Relaxed surfaces of TlK2In9Ga6O24 (C2/m)

Miller indices refer to the conventional cell with roughly a = 5.7 Å, b = 9.9 Å, c = 18.3 Å, beta = 96.0°. A slab's termination, or an adsorbate's site, needn't be the most stable one. Unless it was free, the lattice is the bulk crystal's, which may come from another functional.

A (130) slab (24 Ga, 36 In, 8 K, 96 O and 4 Tl atoms), relaxed in r2SCAN with the first 69 atoms held:
168
Lattice="9.9688 0 0 -1.6616 18.2625 0 0 0 27.6812" pbc="T T F"
O 0 4.143 11.716
O 3.323 4.146 11.716
O 6.646 4.146 11.716
Ga 0 6.101 11.819
Ga 3.323 6.101 11.818
Ga 6.646 6.101 11.819
O 0 8.056 11.922
O 3.323 8.055 11.921
O 6.646 8.055 11.922
O 3.323 16.24 12.342
O 0.008 16.24 12.357
O 6.637 16.24 12.357
In 1.66 3.048 12.618
In 4.984 3.048 12.62
In 8.309 3.048 12.618
O 1.661 6.049 12.776
O 4.984 6.049 12.777
O 8.308 6.049 12.776
In 1.661 9.056 12.935
In 4.984 9.056 12.935
In 8.307 9.056 12.935
O 1.662 12.062 13.093
O 4.984 12.062 13.093
O 8.307 12.062 13.092
In 8.307 15.064 13.249
In 1.663 15.064 13.251
In 4.983 15.064 13.252
O 0 1.871 13.528
O 3.314 1.872 13.512
O 6.655 1.872 13.512
O 0 10.057 13.948
O 3.323 10.056 13.948
O 6.646 10.057 13.948
Ga 0 12.01 14.051
Ga 3.323 12.01 14.051
Ga 6.646 12.01 14.051
O 0 13.965 14.154
O 3.323 13.968 14.154
O 6.646 13.965 14.153
K 0 18.111 14.371
Tl 3.323 18.111 14.372
K 6.646 18.111 14.372
O 1.661 3.995 14.59
O 4.984 3.992 14.59
O 8.307 3.995 14.59
Ga 1.661 5.95 14.693
Ga 8.307 5.95 14.692
Ga 4.984 5.95 14.693
O 1.661 7.904 14.795
O 4.984 7.904 14.795
O 8.307 7.904 14.795
O 1.652 16.089 15.231
O 4.993 16.089 15.231
O 8.307 16.089 15.216
In 0 2.896 15.494
In 3.324 2.897 15.492
In 6.644 2.896 15.492
O 3.324 5.898 15.65
O 0 5.898 15.651
O 6.645 5.898 15.65
In 0 8.904 15.809
In 3.323 8.904 15.808
In 6.646 8.904 15.808
O -0.001 11.911 15.967
O 3.323 11.911 15.966
O 6.646 11.911 15.967
In -0.001 14.912 16.125
In 3.323 14.912 16.123
In 6.647 14.912 16.125
K -0.06 3.579 6.562
K -0.735 17.605 7.483
Tl 3.355 16.805 7.841
O 0.111 1.711 8.231
O 8.322 4.579 8.544
O 1.677 4.533 8.575
O 4.969 4.537 8.63
O 1.638 8.162 8.902
O 5.03 8.179 8.937
O 8.291 8.228 8.98
Ga 1.643 6.31 9.086
Ga 5.007 6.335 9.088
Ga 8.314 6.371 9.097
O 8.321 16.099 9.332
O 1.764 16.04 9.4
O 4.826 16.03 9.431
In 0.019 3.263 9.623
In 3.33 3.47 9.692
In 6.651 3.534 9.679
O 6.658 6.145 9.963
O -0.001 6.222 9.966
O 3.323 6.253 9.959
In 3.318 8.994 10.008
In 0.015 9.221 10.047
In 6.637 9.34 10.067
O -0.002 11.959 10.236
O 6.65 11.838 10.251
O 3.319 12.487 10.345
Tl 9.891 0.337 10.384
O 4.996 2.265 10.364
In -0.028 15.271 10.409
In 6.665 15.32 10.393
O 8.194 2.288 10.507
In 3.315 14.881 10.478
O 1.782 2.253 10.555
O 1.757 10.106 10.962
O 4.848 10.113 10.989
K 6.614 0.015 11.127
O 8.346 10.079 11.071
Ga 1.63 12.137 11.103
Ga 5.005 12.139 11.108
Ga 8.316 12.137 11.089
O 8.284 14.079 11.241
K 1.625 18.25 11.169
O 1.498 14.089 11.333
O 5.168 14.079 11.317
O 4.983 1.65 16.409
O 1.658 1.779 16.458
O 8.311 1.783 16.459
O 8.333 9.925 16.749
O 1.635 9.925 16.761
Ga 4.984 11.816 16.802
Ga 1.658 11.856 16.8
Ga 8.31 11.861 16.802
O 4.984 9.851 16.852
O 4.977 13.769 16.937
O 1.666 13.769 16.985
O 8.31 13.775 16.999
O 3.596 3.968 17.37
O 6.372 3.969 17.369
Tl -0.001 0.227 17.589
O 0.001 3.639 17.642
Ga 0 5.858 17.627
Ga 3.361 5.897 17.584
Ga 6.609 5.898 17.584
O 3.137 7.864 17.729
O 6.834 7.866 17.731
O -0.002 7.829 17.863
K 1.621 17.893 17.885
K 5.032 17.867 17.94
In 1.897 3.21 18.316
In 8.072 3.209 18.314
O 6.608 15.641 18.334
O 0.026 15.666 18.325
O 3.333 15.656 18.341
In 4.986 2.625 18.369
O 1.68 5.499 18.362
O 8.29 5.496 18.361
O 4.985 6.264 18.482
In 4.986 8.578 18.686
In 1.643 9.003 18.708
In 8.323 9.019 18.705
O 8.306 11.641 18.697
O 1.661 11.673 18.702
O 4.985 11.816 18.688
In 1.671 14.441 19.019
In 4.983 14.363 19
In 8.301 14.508 19.014
O 3.199 1.975 19.271
O 6.772 1.977 19.275
Ga 3.346 11.6 19.578
Ga 6.627 11.608 19.579
Ga -0.005 11.674 19.601
O 3.376 9.761 19.759
O 6.587 9.765 19.761
O 0.004 9.836 19.854
O -0.011 13.445 20.035
O 6.68 13.396 20.043
O 3.301 13.389 20.053

A (20-1) slab (24 Ga, 36 In, 8 K, 96 O and 4 Tl atoms), relaxed in r2SCAN with the first 69 atoms held:
168
Lattice="9.9689 0 0 -4.9845 18.2625 0 0 0 27.6815" pbc="T T F"
O -1.662 14.117 11.716
O 1.662 14.117 11.716
O 4.984 14.12 11.716
Ga -1.662 12.162 11.819
Ga 1.662 12.162 11.819
Ga 4.984 12.161 11.819
O -1.662 10.208 11.922
O 1.662 10.208 11.922
O 4.984 10.207 11.922
O 4.984 2.022 12.342
O 1.67 2.023 12.357
O 8.299 2.023 12.357
In -3.324 15.215 12.618
In 0 15.215 12.62
In 3.324 15.215 12.618
O -3.324 12.213 12.776
O 0 12.213 12.777
O 3.324 12.213 12.776
In 0 9.207 12.935
In 3.323 9.207 12.935
In 6.646 9.207 12.935
O 0 6.201 13.092
O 3.324 6.201 13.093
O 6.645 6.201 13.093
In 0 3.199 13.249
In 3.324 3.199 13.252
In 6.645 3.199 13.252
O -1.67 16.391 13.512
O 1.67 16.391 13.512
O 4.984 16.392 13.528
O -1.662 8.206 13.948
O 1.662 8.206 13.948
O 4.984 8.207 13.948
Ga -1.662 6.252 14.051
Ga 1.662 6.252 14.051
Ga 4.984 6.252 14.051
O 1.662 4.297 14.154
O 4.984 4.294 14.154
O 8.307 4.297 14.154
K 1.661 0.151 14.372
Tl 4.984 0.151 14.372
K 8.308 0.151 14.372
O -3.323 14.268 14.59
O 0 14.271 14.59
O 3.323 14.268 14.59
Ga -3.323 12.313 14.693
Ga 0 12.312 14.693
Ga 3.323 12.313 14.693
O 0 10.358 14.795
O 3.323 10.359 14.796
O 6.646 10.359 14.796
O 0 2.173 15.216
O 3.314 2.174 15.231
O 6.655 2.174 15.231
In -1.66 15.366 15.492
In 1.66 15.366 15.492
In 4.984 15.366 15.494
O -1.661 12.364 15.65
O 1.661 12.364 15.65
O 4.984 12.364 15.651
In -1.661 9.358 15.809
In 1.661 9.358 15.809
In 4.984 9.358 15.809
O -1.661 6.352 15.967
O 1.661 6.352 15.967
O 4.984 6.352 15.966
In 4.984 3.35 16.123
In 1.66 3.35 16.125
In 8.309 3.35 16.125
Tl 4.984 1.639 7.766
K 1.685 0.462 7.905
K 8.284 0.462 7.905
O 4.984 16.927 8.451
O 0 13.737 8.662
O -3.326 13.785 8.685
O 3.326 13.785 8.685
O 3.274 10.122 8.909
O 6.695 10.122 8.909
O 0 10.068 8.964
Ga 0 11.92 9.095
Ga 3.316 11.987 9.089
Ga 6.653 11.987 9.089
O 0 2.139 9.308
O 3.433 2.192 9.385
O 6.536 2.192 9.385
In 4.984 15.105 9.446
In -1.658 14.78 9.706
In 1.658 14.78 9.706
In -1.675 9.064 10.038
In 1.675 9.064 10.038
In 4.984 9.318 9.991
O 4.984 11.928 9.958
O -1.657 12.07 9.97
O 1.657 12.07 9.97
O -1.656 6.281 10.257
O 1.656 6.281 10.257
In 1.621 2.988 10.416
In 8.347 2.988 10.416
O 4.984 5.757 10.355
O 0 16.036 10.378
In 4.984 3.364 10.492
O -3.198 16.055 10.546
O 3.198 16.055 10.546
Tl 4.984 17.893 10.724
O 3.424 8.159 10.95
O 6.545 8.159 10.95
O 0 8.192 11.03
Ga 0 6.136 11.087
Ga 3.297 6.135 11.099
Ga 6.672 6.135 11.099
O 0 4.165 11.26
O 3.164 4.154 11.32
O 6.805 4.154 11.32
K -1.642 18.23 11.25
K 1.642 18.23 11.25
O -3.279 16.44 16.44
O 3.279 16.44 16.44
O 0 16.629 16.422
Ga 3.326 6.41 16.801
Ga 6.643 6.41 16.801
Ga 0 6.458 16.802
O 3.35 8.332 16.768
O 6.619 8.332 16.768
O 0 4.487 16.944
O 0 8.404 16.859
O 3.321 4.48 16.996
O 6.648 4.48 16.996
O -1.384 14.291 17.385
O 1.384 14.291 17.385
Ga -1.63 12.383 17.59
Ga 1.63 12.383 17.59
Ga 4.984 12.449 17.626
O 4.984 14.585 17.627
O -1.842 10.395 17.721
O 1.842 10.395 17.721
K 3.3 0.237 17.766
K 6.669 0.237 17.766
Tl 0 0.644 17.84
O 4.984 10.435 17.856
O 1.618 2.593 18.339
O 4.984 2.581 18.335
O 8.351 2.593 18.339
In -3.101 15.124 18.26
In 3.101 15.124 18.26
O -3.302 12.751 18.367
O 3.302 12.751 18.367
In 0 15.612 18.393
O 0 11.991 18.487
O 0 6.421 18.697
O 3.325 6.563 18.702
O 6.644 6.563 18.702
In 3.345 9.29 18.703
In 6.624 9.29 18.703
In 0 9.713 18.681
In 3.326 3.809 19.025
In 6.643 3.809 19.025
In 0 3.949 19.015
O -1.78 16.3 19.273
O 1.78 16.3 19.273
Ga 4.984 6.596 19.602
Ga -1.649 6.668 19.575
Ga 1.649 6.668 19.575
O 4.984 8.426 19.845
O -1.614 8.499 19.753
O 1.614 8.499 19.753
O 1.695 4.864 20.047
O 8.274 4.864 20.047
O 4.984 4.819 20.051

A (100) slab (24 Ga, 36 In, 8 K, 96 O and 4 Tl atoms), relaxed in r2SCAN:
168
Lattice="9.9689 0 0 0 18.3379 0 0 0 27.5683" pbc="T T F"
O 3.238 2.712 7.723
O 6.731 2.712 7.723
O 0 2.931 7.707
In 4.984 3.326 8.621
O 0 10.579 8.579
Tl 0 0.914 8.673
In 1.707 3.78 8.667
In 8.262 3.78 8.667
O 3.371 10.483 8.656
O 6.598 10.483 8.656
K 3.215 0.431 8.784
K 6.754 0.431 8.784
O 1.671 6.076 9.031
O 8.297 6.076 9.031
O 0 14.12 9.03
O 3.312 14.066 9.002
O 6.657 14.066 9.002
O 4.984 6.776 9.178
Ga 3.347 12.231 9.201
Ga 6.622 12.231 9.201
Ga 0 12.301 9.2
In 4.984 9.096 9.469
In 1.639 9.515 9.527
In 8.33 9.515 9.527
O 3.498 4.331 9.874
O 6.471 4.331 9.874
Ga 0 6.216 9.906
Ga 3.324 6.257 9.93
Ga 6.645 6.257 9.93
O 0 4.273 9.981
O 0 8.22 10.091
O 1.664 12.197 10.11
O 8.305 12.197 10.11
O 4.984 12.306 10.144
O 3.138 8.224 10.238
O 6.831 8.224 10.238
In 1.665 14.85 10.247
In 4.984 14.809 10.249
In 8.304 14.85 10.247
O 4.984 1.822 10.458
O 1.662 1.906 10.454
O 8.307 1.906 10.454
O 3.314 15.995 11.032
O 6.655 15.995 11.032
O 0 15.934 11.17
In 0 2.864 11.527
In 3.319 2.915 11.484
In 6.65 2.915 11.484
O 4.984 10 11.51
O 1.612 10.058 11.624
O 8.357 10.058 11.624
O 0 6.14 11.892
O 3.321 6.06 11.897
O 6.648 6.06 11.897
Ga 1.661 11.932 12.03
Ga 4.984 11.897 11.998
Ga 8.308 11.932 12.03
K 1.624 17.995 12.088
K 8.345 17.995 12.088
Tl 4.984 18.198 12.127
O 1.698 13.874 12.164
O 4.984 13.895 12.194
O 8.271 13.874 12.164
In 0 8.766 12.34
In 3.317 8.837 12.352
In 6.652 8.837 12.352
O 4.984 3.834 12.583
O 1.674 3.865 12.605
O 8.295 3.865 12.605
Ga 1.66 5.812 12.776
Ga 4.984 5.811 12.766
Ga 8.309 5.812 12.776
O 3.339 11.822 12.876
O 6.63 11.822 12.876
O 0 11.918 12.911
O 1.672 7.747 13.184
O 8.297 7.747 13.184
O 4.984 7.753 13.175
In 0 14.823 13.176
In 3.333 14.88 13.194
In 6.636 14.88 13.194
O 0 1.549 13.347
O 3.326 1.539 13.383
O 6.643 1.539 13.383
O 1.659 15.896 14.185
O 4.984 15.886 14.221
O 8.31 15.896 14.185
In 1.651 2.554 14.375
In 4.984 2.612 14.392
In 8.318 2.554 14.375
O 0 9.682 14.394
O 3.312 9.687 14.385
O 6.656 9.687 14.385
O 4.984 5.517 14.658
O 1.646 5.612 14.693
O 8.323 5.612 14.693
Ga 0 11.624 14.803
Ga 3.325 11.623 14.792
Ga 6.644 11.623 14.792
O 0 13.601 14.985
O 3.31 13.57 14.963
O 6.659 13.57 14.963
In 1.667 8.597 15.216
In 8.302 8.597 15.216
In 4.984 8.669 15.229
O 0 3.54 15.374
O 3.286 3.56 15.404
O 6.683 3.56 15.404
Tl 0 17.575 15.442
Ga 3.323 5.503 15.539
Ga 6.645 5.503 15.539
K 3.36 17.778 15.48
K 6.609 17.778 15.48
Ga 0 5.538 15.57
O 4.984 11.295 15.676
O 1.664 11.375 15.671
O 8.305 11.375 15.671
O 3.373 7.376 15.944
O 6.596 7.376 15.944
In 4.984 14.57 16.041
O 0 7.435 16.058
In 1.666 14.519 16.084
In 8.303 14.519 16.084
O 4.984 1.5 16.399
O 1.671 1.439 16.537
O 8.298 1.439 16.537
O 3.322 15.529 17.114
O 6.647 15.529 17.114
O 0 15.613 17.11
In 0 2.625 17.319
In 3.319 2.585 17.321
In 6.65 2.585 17.321
O 1.846 9.21 17.33
O 8.123 9.21 17.33
O 0 5.129 17.424
O 3.321 5.237 17.459
O 6.648 5.237 17.459
O 4.984 9.214 17.478
Ga 1.661 11.178 17.638
Ga 8.308 11.178 17.638
O 4.984 13.162 17.587
Ga 4.984 11.218 17.662
O 1.487 13.103 17.694
O 8.482 13.103 17.694
In 3.346 7.92 18.041
In 6.623 7.92 18.041
In 0 8.338 18.1
Ga 4.984 5.134 18.368
Ga 1.637 5.203 18.367
Ga 8.332 5.203 18.367
O 0 10.659 18.391
O 4.984 3.314 18.539
O 3.313 11.358 18.537
O 6.656 11.358 18.537
O 1.673 3.369 18.566
O 8.296 3.369 18.566
K 1.77 17.003 18.784
K 8.199 17.003 18.784
O 1.613 6.952 18.912
O 8.355 6.952 18.912
In 3.278 13.655 18.901
In 6.691 13.655 18.901
In 0 14.108 18.947
Tl 4.984 16.521 18.895
O 4.984 6.856 18.989
O 1.747 14.722 19.845
O 8.222 14.722 19.845
O 4.984 14.503 19.861

A (11-1) slab (18 Ga, 27 In, 6 K, 72 O and 3 Tl atoms), relaxed in r2SCAN:
126
Lattice="5.7555 0 0 1.9184 18.5375 0 0 0 31.1806" pbc="T T F"
O 5.447 15.487 7.721
O 1.962 13.489 8.016
In 3.885 14.29 8.144
K 4.605 17.812 8.287
O 4.066 11.988 8.565
Ga 2.228 11.775 8.711
O 2.101 9.901 8.754
O 5.585 7.775 9.165
In 3.835 8.862 9.171
O 2.837 16.018 9.274
In 6.715 14.96 9.368
O 3.612 5.802 9.767
Ga 5.446 6.014 9.845
O 5.719 4.168 9.852
O 4.917 14.008 10.028
O 6.824 12.034 10.182
Ga 4.92 12.099 10.219
O 2.23 2.148 10.27
In 3.808 3.426 10.294
Tl 7.606 18.093 10.331
O 4.838 10.177 10.502
In 0.952 9.154 10.644
O 2.833 8.192 10.905
O 5.793 16.56 10.877
In 3.842 15.445 11.179
Ga 2.748 6.289 11.343
O 0.844 6.381 11.297
O 1.942 14.359 11.357
In 0.962 3.276 11.675
O 3.866 12.361 11.818
Ga 1.963 12.462 11.808
O 2.742 4.449 11.858
O 4.819 2.335 11.961
K 2.897 0.352 12.081
O 1.917 10.513 12.143
In 3.83 9.529 12.395
O 5.732 8.511 12.544
O 2.833 16.917 12.46
In 6.705 15.73 12.762
O 3.789 6.656 12.931
Ga 5.695 6.577 12.965
O 4.775 14.74 13.005
O 5.726 4.663 13.267
Ga 4.805 12.803 13.403
O 6.713 12.817 13.388
In 3.835 3.599 13.512
O 1.907 2.494 13.642
K 5.744 0.583 13.834
O 4.816 10.876 13.796
In 6.711 9.829 13.977
O 2.857 8.807 14.203
O 5.749 17.173 14.185
In 3.841 16.114 14.42
O 0.942 6.877 14.564
Ga 2.856 6.874 14.567
O 1.934 15.074 14.604
O 2.873 4.955 14.943
Ga 1.931 13.138 15
O 3.839 13.133 15.005
In 0.962 3.918 15.081
O 4.818 2.818 15.338
O 1.925 11.213 15.373
Tl 2.878 0.893 15.59
In 3.837 10.162 15.59
O 5.749 9.111 15.808
O 2.855 17.507 15.843
In 6.711 16.406 16.1
O 3.834 7.191 16.175
Ga 5.743 7.186 16.181
O 4.801 15.369 16.238
O 5.74 5.25 16.576
Ga 4.818 13.45 16.614
O 6.731 13.447 16.617
In 3.833 4.211 16.761
O 1.925 3.152 16.995
O 4.817 11.517 16.978
In 6.719 10.495 17.204
K 5.767 1.203 17.347
O 2.858 9.448 17.385
O 5.766 17.83 17.539
In 3.839 16.725 17.668
O 0.961 7.507 17.792
Ga 2.869 7.521 17.777
O 1.947 15.661 17.914
O 2.898 5.585 18.175
Ga 1.979 13.748 18.215
O 3.885 13.668 18.25
In 0.969 4.594 18.418
O 1.942 11.814 18.636
O 4.841 3.407 18.721
In 3.844 10.795 18.786
O 5.756 9.812 19.038
K 2.859 1.435 19.1
O 2.854 17.989 19.22
O 4.932 15.875 19.323
Ga 5.711 7.862 19.373
O 3.808 7.963 19.363
In 6.712 17.048 19.505
O 5.732 5.966 19.824
Ga 4.926 14.036 19.838
O 6.83 13.944 19.884
In 3.831 4.88 20.001
O 1.881 3.764 20.304
O 4.841 12.132 20.275
In 6.722 11.17 20.536
O 2.836 10.148 20.679
Tl 5.823 2.231 20.85
In 3.866 16.898 20.887
O 5.444 18.176 20.911
Ga 2.754 8.226 20.962
O 6.606 8.291 20.999
O 2.757 6.317 21.152
Ga 2.228 14.31 21.336
O 1.955 16.156 21.329
O 4.061 14.522 21.413
In 0.959 5.365 21.813
O 4.837 4.307 21.906
In 3.839 11.463 22.01
O 2.089 12.55 22.015
O 5.573 10.423 22.427
Ga 5.445 8.55 22.469
O 3.608 8.336 22.616
K 3.068 2.513 22.893
In 3.789 6.035 23.036
O 5.712 6.835 23.164
O 2.226 4.837 23.46
